Relaxed structures from a DFT study of the etch step (*Ge)SiI3 + HF(g) + H2O(g) → *GeH + H2O(g) + SiI3F(g) (HF breaking the last Si-Ge back bond, with H2O as the proton's relay) on Ge(111), with one H on each top Ge atom

They can include metastable forms, forms that only their symmetry keeps from distorting, and reference structures, such as a clean host or a free molecule. Many lattices were held, and may come from another functional. Learned potentials proposed many of the starting structures, and made any amorphous part.

A slab (54 Ge, 17 H, 3 I and 1 Si atoms), relaxed in r2SCAN+rVV10 with the first 27 atoms held:
75
Lattice="11.9997 0 0 -5.9999 10.3921 0 0 0 25" pbc="T T F"
H 0 0 6
H 4 0 6
H 8 0 6
H -2 3.464 6
H 2 3.464 6
H 6 3.464 6
H -4 6.928 6
H 0 6.928 6
H 4 6.928 6
Ge 0 0 7.541
Ge 4 0 7.541
Ge 8 0 7.541
Ge -2 3.464 7.541
Ge 2 3.464 7.541
Ge 6 3.464 7.541
Ge -4 6.928 7.541
Ge 0 6.928 7.541
Ge 4 6.928 7.541
Ge 0 2.309 8.358
Ge 4 2.309 8.358
Ge 8 2.309 8.358
Ge -2 5.773 8.358
Ge 2 5.773 8.358
Ge 6 5.773 8.358
Ge -4 9.237 8.358
Ge 0 9.237 8.358
Ge 4 9.237 8.358
Ge -0.003 2.312 10.795
Ge 4.003 2.32 10.788
Ge 8.007 2.313 10.794
Ge -1.999 5.765 10.794
Ge 2.001 5.772 10.809
Ge 6.001 5.773 10.808
Ge -4.008 9.231 10.788
Ge 0.013 9.228 10.787
Ge 4.002 9.236 10.808
Ge 6.001 1.149 11.568
Ge 2.007 1.152 11.569
Ge 10.003 1.154 11.63
Ge 0.003 4.617 11.632
Ge 4.003 4.625 11.649
Ge 8.002 4.617 11.631
Ge -1.997 8.084 11.568
Ge 2.011 8.076 11.648
Ge 5.996 8.077 11.649
Ge 2.014 1.15 13.988
Ge 5.995 1.141 13.987
Ge -1.999 8.091 13.987
Ge 10.006 1.151 14.079
Ge 0.004 4.617 14.081
Ge 4.006 4.602 14.114
Ge 8.003 4.614 14.08
Ge 1.992 8.085 14.112
Ge 6.015 8.086 14.113
Ge 0.038 0.025 14.836
Ge 7.979 0.022 14.836
Ge 1.997 3.423 14.84
Ge 6.017 3.415 14.835
Ge -3.957 6.934 14.838
Ge -0.037 6.938 14.835
Ge -1.997 10.388 14.79
Ge -1.994 3.459 14.86
Ge 4.005 6.925 14.924
H -1.995 10.387 16.34
H 0.141 0.097 16.374
H 7.885 0.089 16.376
H 1.988 3.302 16.379
H 6.032 3.29 16.373
H -1.993 3.46 16.411
H -3.846 6.984 16.377
H -0.147 6.991 16.374
Si 4.007 6.924 17.346
I 2.022 5.813 18.287
I 5.963 5.758 18.281
I 4.043 9.197 18.291

A slab (54 Ge, 17 H, 3 I and 1 Si atoms), relaxed in r2SCAN+rVV10 with the first 27 atoms held:
75
Lattice="11.9997 0 0 -5.9999 10.3921 0 0 0 25" pbc="T T F"
H 0 0 6
H 4 0 6
H 8 0 6
H -2 3.464 6
H 2 3.464 6
H 6 3.464 6
H -4 6.928 6
H 0 6.928 6
H 4 6.928 6
Ge 0 0 7.541
Ge 4 0 7.541
Ge 8 0 7.541
Ge -2 3.464 7.541
Ge 2 3.464 7.541
Ge 6 3.464 7.541
Ge -4 6.928 7.541
Ge 0 6.928 7.541
Ge 4 6.928 7.541
Ge 0 2.309 8.358
Ge 4 2.309 8.358
Ge 8 2.309 8.358
Ge -2 5.773 8.358
Ge 2 5.773 8.358
Ge 6 5.773 8.358
Ge -4 9.237 8.358
Ge 0 9.237 8.358
Ge 4 9.237 8.358
Ge 0.001 2.314 10.786
Ge 3.997 2.321 10.798
Ge 7.998 2.312 10.785
Ge -1.999 5.782 10.785
Ge 2.006 5.782 10.807
Ge 5.994 5.78 10.806
Ge -4.01 9.236 10.798
Ge 0.012 9.237 10.797
Ge 4.001 9.236 10.807
Ge 2.002 1.155 11.596
Ge 5.997 1.156 11.593
Ge 10.001 1.161 11.595
Ge 0 4.623 11.593
Ge 8.003 4.622 11.59
Ge -1.998 8.093 11.592
Ge 4.001 4.628 11.658
Ge 2.01 8.084 11.661
Ge 5.995 8.081 11.659
Ge 2.003 1.152 14.027
Ge 5.996 1.156 14.024
Ge 10.003 1.162 14.026
Ge -0.002 4.619 14.023
Ge 8.012 4.614 14.02
Ge -1.995 8.091 14.022
Ge 4.003 4.61 14.13
Ge 1.996 8.093 14.133
Ge 6.014 8.082 14.131
Ge 0.002 0.029 14.837
Ge 4.002 0.002 14.826
Ge 8.001 0.04 14.837
Ge 1.972 3.446 14.835
Ge 6.037 3.449 14.836
Ge -1.993 3.465 14.821
Ge -3.958 6.906 14.833
Ge -0.025 6.914 14.835
Ge 4.004 6.926 14.955
H 0.004 0.127 16.379
H 8.004 0.142 16.379
H 1.884 3.394 16.376
H 6.129 3.398 16.377
H -1.993 3.466 16.371
H -3.861 6.85 16.373
H -0.111 6.86 16.377
H -1.993 10.39 16.376
Si 4.013 6.919 17.402
I 3.979 4.655 18.373
I 5.996 8.023 18.359
I 2.066 8.081 18.362

A slab (54 Ge, 17 H, 3 I and 1 Si atoms), relaxed in r2SCAN+rVV10 with the first 27 atoms held:
75
Lattice="11.9997 0 0 -5.9999 10.3921 0 0 0 27.5" pbc="T T F"
H 0 0 6
H 4 0 6
H 8 0 6
H -2 3.464 6
H 2 3.464 6
H 6 3.464 6
H -4 6.928 6
H 0 6.928 6
H 4 6.928 6
Ge 0 0 7.541
Ge 4 0 7.541
Ge 8 0 7.541
Ge -2 3.464 7.541
Ge 2 3.464 7.541
Ge 6 3.464 7.541
Ge -4 6.928 7.541
Ge 0 6.928 7.541
Ge 4 6.928 7.541
Ge 0 2.309 8.358
Ge 4 2.309 8.358
Ge 8 2.309 8.358
Ge -2 5.773 8.358
Ge 2 5.773 8.358
Ge 6 5.773 8.358
Ge -4 9.237 8.358
Ge 0 9.237 8.358
Ge 4 9.237 8.358
Ge -0.005 2.308 10.795
Ge 4.005 2.312 10.788
Ge 8.01 2.309 10.795
Ge -1.996 5.763 10.794
Ge 2.004 5.767 10.809
Ge 6.005 5.769 10.808
Ge -4.003 9.228 10.787
Ge 0.016 9.226 10.788
Ge 4.003 9.232 10.809
Ge 2.006 1.148 11.57
Ge 6.006 1.146 11.573
Ge 10.003 1.148 11.635
Ge 0.003 4.613 11.632
Ge 4.007 4.619 11.643
Ge 8.006 4.614 11.631
Ge -1.993 8.08 11.572
Ge 6.001 8.074 11.644
Ge 2.013 8.07 11.65
Ge 2.018 1.142 13.988
Ge 6.001 1.14 13.991
Ge -1.991 8.088 13.991
Ge 10.009 1.146 14.084
Ge 0.007 4.612 14.079
Ge 4.009 4.602 14.105
Ge 8.009 4.612 14.079
Ge 1.998 8.079 14.115
Ge 6.018 8.08 14.108
Ge 0.041 0.017 14.834
Ge 7.982 0.016 14.84
Ge 2.002 3.42 14.83
Ge 6.018 3.418 14.831
Ge -3.952 6.932 14.836
Ge -0.029 6.931 14.837
Ge -1.99 10.385 14.793
Ge -1.991 3.456 14.865
Ge 4.011 6.92 14.919
H -1.989 10.384 16.342
H 0.147 0.085 16.372
H 7.885 0.081 16.38
H 1.995 3.3 16.369
H 6.03 3.294 16.369
H -1.99 3.458 16.416
H -3.839 6.984 16.374
H -0.137 6.981 16.376
Si 4.026 6.913 17.336
I 2.05 5.791 18.28
I 5.992 5.761 18.269
I 4.046 9.186 18.281

A slab (1 F, 54 Ge, 20 H, 3 I, 1 O and 1 Si atoms), relaxed in r2SCAN+rVV10 with the first 27 atoms held:
80
Lattice="11.9997 0 0 -5.9999 10.3921 0 0 0 27.5" pbc="T T F"
H 0 0 6
H 4 0 6
H 8 0 6
H -2 3.464 6
H 2 3.464 6
H 6 3.464 6
H -4 6.928 6
H 0 6.928 6
H 4 6.928 6
Ge 0 0 7.541
Ge 4 0 7.541
Ge 8 0 7.541
Ge -2 3.464 7.541
Ge 2 3.464 7.541
Ge 6 3.464 7.541
Ge -4 6.928 7.541
Ge 0 6.928 7.541
Ge 4 6.928 7.541
Ge 0 2.309 8.358
Ge 4 2.309 8.358
Ge 8 2.309 8.358
Ge -2 5.773 8.358
Ge 2 5.773 8.358
Ge 6 5.773 8.358
Ge -4 9.237 8.358
Ge 0 9.237 8.358
Ge 4 9.237 8.358
Ge -0.008 2.301 10.787
Ge 4 2.33 10.782
Ge 8.005 2.301 10.787
Ge -2.009 5.768 10.783
Ge 1.999 5.773 10.81
Ge 5.986 5.778 10.81
Ge -4.012 9.224 10.795
Ge 0.011 9.22 10.796
Ge 3.999 9.226 10.815
Ge 5.99 1.15 11.551
Ge 10.001 1.145 11.628
Ge 2.012 1.152 11.554
Ge -0.009 4.612 11.59
Ge 7.994 4.611 11.591
Ge -2.001 8.077 11.589
Ge 3.995 4.627 11.67
Ge 2.011 8.07 11.678
Ge 5.992 8.075 11.68
Ge 2.015 1.148 13.966
Ge 5.987 1.147 13.964
Ge 0.007 4.616 14.022
Ge 7.999 4.611 14.024
Ge -2.001 8.082 14.02
Ge 10.008 1.13 14.077
Ge 3.999 4.615 14.15
Ge 2 8.078 14.159
Ge 6.006 8.077 14.161
Ge 0.058 0.03 14.849
Ge 4.002 0.004 14.787
Ge 7.955 0.032 14.833
Ge 1.973 3.423 14.82
Ge 6.031 3.422 14.816
Ge -1.993 3.461 14.795
Ge -3.961 6.902 14.844
Ge -0.031 6.909 14.84
Ge 4.004 6.919 15.016
H 4.009 0.031 16.338
H 0.245 0.188 16.373
H 7.772 0.174 16.362
H 1.851 3.336 16.357
H 6.153 3.332 16.354
H -1.985 3.496 16.363
H -3.854 6.846 16.384
H -0.12 6.854 16.382
F 4.028 9.482 16.651
H 4.012 10.279 17.226
H 10.017 1.937 17.452
Si 4.023 6.824 17.478
O 9.954 1.152 18.021
I 3.994 4.48 18.283
H 9.094 1.214 18.454
I 6.044 7.762 18.542
I 2.025 7.809 18.568

A slab (1 F, 54 Ge, 20 H, 3 I, 1 O and 1 Si atoms), relaxed in r2SCAN+rVV10 with the first 27 atoms held:
80
Lattice="11.9997 0 0 -5.9999 10.3921 0 0 0 27.5" pbc="T T F"
H 0 0 6
H 4 0 6
H 8 0 6
H -2 3.464 6
H 2 3.464 6
H 6 3.464 6
H -4 6.928 6
H 0 6.928 6
H 4 6.928 6
Ge 0 0 7.541
Ge 4 0 7.541
Ge 8 0 7.541
Ge -2 3.464 7.541
Ge 2 3.464 7.541
Ge 6 3.464 7.541
Ge -4 6.928 7.541
Ge 0 6.928 7.541
Ge 4 6.928 7.541
Ge 0 2.309 8.358
Ge 4 2.309 8.358
Ge 8 2.309 8.358
Ge -2 5.773 8.358
Ge 2 5.773 8.358
Ge 6 5.773 8.358
Ge -4 9.237 8.358
Ge 0 9.237 8.358
Ge 4 9.237 8.358
Ge 0.004 2.318 10.788
Ge 4.008 2.337 10.792
Ge 7.997 2.32 10.793
Ge -2 5.763 10.795
Ge 2 5.774 10.811
Ge 5.988 5.773 10.812
Ge -4.009 9.214 10.778
Ge 0.007 9.233 10.796
Ge 3.998 9.228 10.804
Ge 2.016 1.137 11.523
Ge 5.998 1.156 11.59
Ge 10.002 1.156 11.587
Ge 0.002 4.62 11.637
Ge 7.994 4.623 11.631
Ge -1.999 8.079 11.58
Ge 5.993 8.076 11.647
Ge 3.992 4.635 11.688
Ge 2.006 8.076 11.656
Ge 2.044 1.129 13.925
Ge 5.987 1.172 14.027
Ge 10.023 1.175 14.022
Ge -1.988 8.068 14.003
Ge 0.016 4.615 14.086
Ge 7.986 4.629 14.078
Ge 2.025 8.044 14.125
Ge 5.971 8.038 14.105
Ge 3.97 4.619 14.172
Ge 0.054 0.004 14.733
Ge 8.003 0.011 14.768
Ge 1.979 3.368 14.828
Ge -2.002 3.478 14.835
Ge -3.972 6.944 14.846
Ge -1.993 10.369 14.793
Ge 6 3.455 14.875
Ge -0.017 6.931 14.865
Ge 3.998 6.915 15.056
H 3.962 0 16.341
H 7.992 0.104 16.344
H 0.175 0.178 16.294
H 1.906 3.094 16.342
H 6.048 3.367 16.418
H 9.995 3.437 16.388
H -3.897 6.97 16.388
H -0.115 6.977 16.404
H 9.353 0.753 16.998
H 10.909 0.456 17.162
F 5.004 8.617 17.195
Si 4.146 7.211 17.489
O 10.1 0.782 17.655
I 2.268 5.42 17.938
H 9.828 0.026 18.346
I 6.012 5.99 18.569
I 2.924 8.73 19.325

A slab (1 F, 54 Ge, 20 H, 3 I, 1 O and 1 Si atoms), relaxed in r2SCAN+rVV10 with the first 27 atoms held:
80
Lattice="11.9997 0 0 -5.9999 10.3921 0 0 0 27.5" pbc="T T F"
H 0 0 6
H 4 0 6
H 8 0 6
H -2 3.464 6
H 2 3.464 6
H 6 3.464 6
H -4 6.928 6
H 0 6.928 6
H 4 6.928 6
Ge 0 0 7.541
Ge 4 0 7.541
Ge 8 0 7.541
Ge -2 3.464 7.541
Ge 2 3.464 7.541
Ge 6 3.464 7.541
Ge -4 6.928 7.541
Ge 0 6.928 7.541
Ge 4 6.928 7.541
Ge 0 2.309 8.358
Ge 4 2.309 8.358
Ge 8 2.309 8.358
Ge -2 5.773 8.358
Ge 2 5.773 8.358
Ge 6 5.773 8.358
Ge -4 9.237 8.358
Ge 0 9.237 8.358
Ge 4 9.237 8.358
Ge -0.003 2.318 10.793
Ge 3.997 2.32 10.792
Ge 8 2.324 10.796
Ge -2.006 5.781 10.794
Ge 2.006 5.782 10.794
Ge 5.999 5.779 10.805
Ge -4.012 9.236 10.797
Ge 0 9.248 10.786
Ge 4.003 9.241 10.798
Ge 1.999 1.158 11.598
Ge 5.999 1.164 11.596
Ge 9.998 1.159 11.61
Ge 0.002 4.631 11.598
Ge 4 4.623 11.628
Ge 8 4.628 11.638
Ge -1.998 8.095 11.597
Ge 1.997 8.094 11.606
Ge 5.994 8.083 11.648
Ge 2.005 1.16 14.036
Ge 6.003 1.157 14.032
Ge -0.003 4.635 14.035
Ge -1.995 8.096 14.033
Ge 1.996 8.101 14.045
Ge 9.986 1.158 14.054
Ge 3.992 4.626 14.075
Ge 7.998 4.626 14.089
Ge 5.989 8.07 14.104
Ge 0.004 0.01 14.813
Ge 4.005 0.008 14.827
Ge -1.987 3.467 14.832
Ge 1.984 3.464 14.828
Ge 5.993 3.454 14.835
Ge 0.002 6.941 14.828
Ge 7.99 0.008 14.856
Ge -3.975 6.944 14.853
Ge 3.967 6.931 14.863
H 4.006 0.008 16.379
H 7.974 0.019 16.401
H 0.055 0.058 16.372
H 1.957 3.444 16.379
H 5.991 3.374 16.381
H -1.947 3.456 16.383
H -0.003 6.933 16.379
H 3.891 6.937 16.397
H -3.879 6.983 16.397
F 6.041 5.931 17.42
H 4.71 9.684 17.453
O 3.979 9.334 17.977
H 4.395 8.675 18.545
Si 6.042 5.271 18.865
I 8.008 3.882 19.046
I 3.996 4.004 19.078
I 6.1 7.139 20.424

A slab (1 F, 54 Ge, 20 H, 3 I, 1 O and 1 Si atoms), relaxed in r2SCAN+rVV10 with the first 27 atoms held:
80
Lattice="11.9997 0 0 -5.9999 10.3921 0 0 0 27.5" pbc="T T F"
H 0 0 6
H 4 0 6
H 8 0 6
H -2 3.464 6
H 2 3.464 6
H 6 3.464 6
H -4 6.928 6
H 0 6.928 6
H 4 6.928 6
Ge 0 0 7.541
Ge 4 0 7.541
Ge 8 0 7.541
Ge -2 3.464 7.541
Ge 2 3.464 7.541
Ge 6 3.464 7.541
Ge -4 6.928 7.541
Ge 0 6.928 7.541
Ge 4 6.928 7.541
Ge 0 2.309 8.358
Ge 4 2.309 8.358
Ge 8 2.309 8.358
Ge -2 5.773 8.358
Ge 2 5.773 8.358
Ge 6 5.773 8.358
Ge -4 9.237 8.358
Ge 0 9.237 8.358
Ge 4 9.237 8.358
Ge -0.004 2.309 10.791
Ge 4.001 2.312 10.792
Ge 7.993 2.306 10.794
Ge -1.999 5.761 10.79
Ge 2.002 5.768 10.808
Ge 5.995 5.772 10.806
Ge -4.017 9.226 10.786
Ge 0.007 9.232 10.791
Ge 3.993 9.234 10.808
Ge 2.002 1.146 11.571
Ge 5.992 1.146 11.603
Ge 9.998 1.155 11.612
Ge 0.002 4.614 11.628
Ge 4 4.618 11.649
Ge 7.999 4.614 11.616
Ge -2.003 8.08 11.559
Ge 2.003 8.071 11.65
Ge 5.986 8.074 11.65
Ge 2.012 1.139 13.991
Ge 5.986 1.146 14.038
Ge -2.014 8.096 13.975
Ge 10.003 1.154 14.054
Ge 0 4.605 14.078
Ge 4.006 4.595 14.113
Ge 7.994 4.608 14.059
Ge 1.991 8.091 14.117
Ge 6.01 8.085 14.115
Ge 0.024 0.025 14.831
Ge 7.99 0.029 14.838
Ge 1.995 3.417 14.837
Ge -3.962 6.923 14.826
Ge -0.047 6.936 14.808
Ge -2.009 10.379 14.816
Ge 6.016 3.43 14.857
Ge 9.993 3.457 14.854
Ge 4 6.918 14.914
H 0.109 0.095 16.372
H 7.963 0.09 16.374
H 1.984 3.291 16.375
H 6.042 3.366 16.39
H 9.993 3.449 16.404
H -3.844 6.969 16.366
H -0.175 6.979 16.357
H -2.058 10.334 16.359
Si 4.011 6.89 17.333
H -0.025 8.497 17.635
F 5.897 1.221 17.657
H 5.994 0.296 17.891
I 2.016 5.769 18.258
I 5.956 5.759 18.303
O 0.224 9.168 18.285
I 3.986 9.166 18.319
H 1.164 9.007 18.457

A slab (1 F, 54 Ge, 20 H, 3 I, 1 O and 1 Si atoms), relaxed in r2SCAN+rVV10 with the first 27 atoms held:
80
Lattice="11.9997 0 0 -5.9999 10.3921 0 0 0 27.5" pbc="T T F"
H 0 0 6
H 4 0 6
H 8 0 6
H -2 3.464 6
H 2 3.464 6
H 6 3.464 6
H -4 6.928 6
H 0 6.928 6
H 4 6.928 6
Ge 0 0 7.541
Ge 4 0 7.541
Ge 8 0 7.541
Ge -2 3.464 7.541
Ge 2 3.464 7.541
Ge 6 3.464 7.541
Ge -4 6.928 7.541
Ge 0 6.928 7.541
Ge 4 6.928 7.541
Ge 0 2.309 8.358
Ge 4 2.309 8.358
Ge 8 2.309 8.358
Ge -2 5.773 8.358
Ge 2 5.773 8.358
Ge 6 5.773 8.358
Ge -4 9.237 8.358
Ge 0 9.237 8.358
Ge 4 9.237 8.358
Ge -0.006 2.305 10.778
Ge 4.006 2.314 10.789
Ge 8.003 2.309 10.795
Ge -2.001 5.772 10.794
Ge 1.999 5.771 10.809
Ge 5.999 5.768 10.809
Ge -4.011 9.22 10.788
Ge 0.004 9.23 10.795
Ge 3.991 9.226 10.809
Ge 2 1.147 11.542
Ge 6 1.147 11.594
Ge 10.004 1.148 11.604
Ge -0.002 4.608 11.604
Ge 4 4.62 11.648
Ge 8.004 4.616 11.628
Ge -2 8.085 11.597
Ge 5.988 8.071 11.65
Ge 2 8.073 11.668
Ge 2.006 1.146 13.95
Ge 5.984 1.137 14.024
Ge 10.001 1.148 14.041
Ge 0.001 4.62 14.042
Ge -1.989 8.108 14.028
Ge 4.003 4.594 14.116
Ge 8.009 4.613 14.076
Ge 1.98 8.096 14.149
Ge 6.026 8.087 14.118
Ge 0.029 0.034 14.815
Ge 3.971 0.019 14.82
Ge 1.98 3.417 14.81
Ge 6.02 3.423 14.841
Ge -1.983 3.451 14.834
Ge -3.948 6.93 14.844
Ge 7.992 0.042 14.853
Ge -0.037 6.915 14.857
Ge 4.008 6.923 14.908
H 1.956 3.284 16.349
H 0.13 0.12 16.355
H 3.861 0.084 16.354
H 8.007 0.175 16.385
H 6.032 3.32 16.381
H -1.969 3.442 16.386
H -0.143 6.837 16.39
H -3.851 6.973 16.384
F -0.098 9.316 17.106
Si 4.063 6.894 17.331
H 0.149 9.134 18.023
I 2.111 5.704 18.316
I 6.029 5.784 18.305
I 4.071 9.178 18.313
H 0.848 7.856 19.413
O 0.625 8.799 19.46
H 1.49 9.227 19.534

A slab (1 F, 54 Ge, 20 H, 3 I, 1 O and 1 Si atoms), relaxed in r2SCAN+rVV10 with the first 27 atoms held:
80
Lattice="11.9997 0 0 -5.9999 10.3921 0 0 0 27.5" pbc="T T F"
H 0 0 6
H 4 0 6
H 8 0 6
H -2 3.464 6
H 2 3.464 6
H 6 3.464 6
H -4 6.928 6
H 0 6.928 6
H 4 6.928 6
Ge 0 0 7.541
Ge 4 0 7.541
Ge 8 0 7.541
Ge -2 3.464 7.541
Ge 2 3.464 7.541
Ge 6 3.464 7.541
Ge -4 6.928 7.541
Ge 0 6.928 7.541
Ge 4 6.928 7.541
Ge 0 2.309 8.358
Ge 4 2.309 8.358
Ge 8 2.309 8.358
Ge -2 5.773 8.358
Ge 2 5.773 8.358
Ge 6 5.773 8.358
Ge -4 9.237 8.358
Ge 0 9.237 8.358
Ge 4 9.237 8.358
Ge -0.004 2.32 10.794
Ge 4.005 2.328 10.792
Ge 8.006 2.315 10.795
Ge -1.996 5.779 10.778
Ge 2.011 5.783 10.808
Ge 6.001 5.78 10.808
Ge -4.011 9.245 10.788
Ge 0.016 9.244 10.789
Ge 4.003 9.243 10.81
Ge -1.998 8.093 11.548
Ge 2.007 1.165 11.582
Ge 6 1.161 11.592
Ge 10.004 1.16 11.632
Ge 0.003 4.633 11.603
Ge 8.011 4.628 11.604
Ge 4.007 4.631 11.661
Ge 2.012 8.085 11.652
Ge 5.996 8.085 11.653
Ge 2.023 1.148 14.008
Ge 5.989 1.147 14.024
Ge 0.004 4.627 14.041
Ge 8.007 4.623 14.04
Ge -2.004 8.098 13.958
Ge 10.001 1.157 14.081
Ge 4.021 4.591 14.138
Ge 1.991 8.091 14.118
Ge 6.016 8.085 14.124
Ge 0.032 0.029 14.836
Ge 1.982 3.438 14.824
Ge -1.992 3.476 14.833
Ge -3.949 6.93 14.825
Ge -0.047 6.94 14.81
Ge -1.997 10.369 14.816
Ge 7.979 0.025 14.852
Ge 6.051 3.428 14.85
Ge 3.999 6.919 14.923
H -0.175 6.976 16.349
H 0.131 0.106 16.38
H 7.904 0.08 16.393
H 1.871 3.373 16.361
H 6.185 3.361 16.376
H -1.987 3.49 16.387
H -3.838 6.959 16.367
H -2.011 10.255 16.354
F 4.197 2.275 17.184
Si 4.012 6.911 17.346
H 3.462 2.181 17.797
H 1.457 1.797 18.329
I 5.905 5.693 18.316
I 1.956 5.889 18.321
I 4.062 9.178 18.313
O 2.224 2.18 18.771
H 2.032 3.128 18.836

A slab (1 F, 54 Ge, 20 H, 3 I, 1 O and 1 Si atoms), relaxed in r2SCAN+rVV10 with the first 27 atoms held:
80
Lattice="11.9997 0 0 -5.9999 10.3921 0 0 0 27.5" pbc="T T F"
H 0 0 6
H 4 0 6
H 8 0 6
H -2 3.464 6
H 2 3.464 6
H 6 3.464 6
H -4 6.928 6
H 0 6.928 6
H 4 6.928 6
Ge 0 0 7.541
Ge 4 0 7.541
Ge 8 0 7.541
Ge -2 3.464 7.541
Ge 2 3.464 7.541
Ge 6 3.464 7.541
Ge -4 6.928 7.541
Ge 0 6.928 7.541
Ge 4 6.928 7.541
Ge 0 2.309 8.358
Ge 4 2.309 8.358
Ge 8 2.309 8.358
Ge -2 5.773 8.358
Ge 2 5.773 8.358
Ge 6 5.773 8.358
Ge -4 9.237 8.358
Ge 0 9.237 8.358
Ge 4 9.237 8.358
Ge -0.013 2.307 10.783
Ge 3.986 2.322 10.797
Ge 7.981 2.32 10.79
Ge -2.021 5.774 10.787
Ge 1.998 5.778 10.803
Ge 5.988 5.778 10.811
Ge -4.023 9.235 10.795
Ge 0.002 9.234 10.794
Ge 3.993 9.236 10.802
Ge 1.991 1.154 11.593
Ge 5.984 1.152 11.589
Ge 9.983 1.159 11.589
Ge -0.013 4.62 11.574
Ge 7.988 4.621 11.637
Ge -2.01 8.089 11.579
Ge 3.992 4.629 11.659
Ge 2.003 8.081 11.652
Ge 5.981 8.081 11.661
Ge 2.001 1.153 14.025
Ge 5.993 1.153 14.016
Ge 9.995 1.167 14.018
Ge -0.005 4.603 14
Ge -2.009 8.092 14.007
Ge 4.011 4.603 14.128
Ge 8.001 4.616 14.086
Ge 2.008 8.093 14.125
Ge 6 8.093 14.13
Ge -0.006 0.04 14.833
Ge 4.002 -0.001 14.818
Ge 7.998 0.04 14.834
Ge -1.985 3.461 14.83
Ge 1.974 3.45 14.827
Ge -3.974 6.93 14.841
Ge -0.026 6.908 14.783
Ge 6.026 3.429 14.866
Ge 4.006 6.919 14.96
H -0.098 6.857 16.336
H -0.003 0.142 16.374
H 8.004 0.135 16.375
H 6.064 3.33 16.398
H -1.907 3.431 16.374
H 1.88 3.407 16.369
H -3.883 6.967 16.379
H -1.993 10.377 16.37
Si 4.02 6.904 17.404
F 7.947 4.577 17.568
H -1.274 5.955 17.607
H 8.727 5.057 17.839
O -1.981 5.921 18.267
I 4.063 4.649 18.368
H -2.241 6.84 18.394
I 2.024 8.01 18.351
I 5.942 8.103 18.381

A free molecule (1 F, 3 I and 1 Si atoms), relaxed in r2SCAN+rVV10:
5
pbc="F F F"
Si 0.003 0.09 -0.073
I 1.986 -1.234 -0.487
I -0.012 0.984 2.176
I -2.014 -1.163 -0.545
F 0.038 1.322 -1.071
